Relaxed crystal structures

BaVS3 (Cmc21), relaxed in PBE:
{"group": "Cmc2_1", "cell": {"a": 6.809, "b": 11.62, "c": 5.634}, "sites": [["Ba", "4a", 0, 0.1635, 0], ["V", "4a", 0, 0.476, 0.2618], ["S", "4a", 0, 0.3294, 0.5089], ["S", "8b", 0.2409, 0.4195, 0.992]]}

Mn2V2O7 (C2/m), relaxed in PBE:
{"group": "C2/m", "cell": {"a": 6.465, "b": 8.721, "c": 5.041, "beta": 102.8}, "sites": [["Mn", "4g", 0, 0.3132, 0], ["V", "4i", 0.2426, 0, 0.3968], ["O", "2c", 0, 0, 0.5], ["O", "4i", 0.4204, 0, 0.7223], ["O", "8j", 0.2259, 0.1652, 0.2028]]}

MnVF4 (Cmmm), relaxed in PBE:
{"group": "Cmmm", "cell": {"a": 6.898, "b": 6.898, "c": 3.304}, "sites": [["Mn", "2a", 0, 0, 0], ["V", "2c", 0.5, 0, 0.5], ["F", "4g", 0.3105, 0, 0], ["F", "4j", 0, 0.1986, 0.5]]}

CrV(BO3)2 (R-3), relaxed in PBE:
{"group": "R-3", "cell": {"a": 4.623, "c": 14.582}, "sites": [["V", "3a", 0, 0, 0], ["Cr", "3b", 0, 0, 0.5], ["B", "6c", 0, 0, 0.2486], ["O", "18f", 0.2995, -0.0005, 0.2491]]}

MnVF5 (C2/c), relaxed in PBE:
{"group": "C2/c", "cell": {"a": 8.77, "b": 6.348, "c": 7.64, "beta": 116.2}, "sites": [["Mn", "4e", 0, 0.5338, 0.25], ["V", "4a", 0, 0, 0], ["F", "4e", 0, 0.8924, 0.25], ["F", "8f", -0.0182, 0.2977, 0.0406], ["F", "8f", 0.2419, 1.0296, 0.1292]]}

CrVOF5 (P21), relaxed in PBE:
{"group": "P2_1", "cell": {"a": 5.176, "b": 5.35, "c": 7.475, "beta": 89.77}, "sites": [["V", "2a", 0.2789, 0.041, 0.755], ["Cr", "2a", 0.7499, 0.5154, 0.7504], ["O", "2a", 0.5156, 0.244, 0.7861], ["F", "2a", -0.0216, 0.7937, 0.71], ["F", "2a", 1.0232, 0.289, 0.6929], ["F", "2a", 0.4717, 0.7403, 0.807], ["F", "2a", 0.1525, 1.0241, 0.0012], ["F", "2a", 0.3437, 0.0066, 0.499]]}

Mn2VCl6 (R-3), relaxed in PBE:
{"group": "R-3", "cell": {"a": 6.291, "c": 20.511}, "sites": [["V", "3a", 0, 0, 0], ["Mn", "6c", 0, 0, 0.3333], ["Cl", "18f", 0.3255, -0.0001, 0.0683]]}
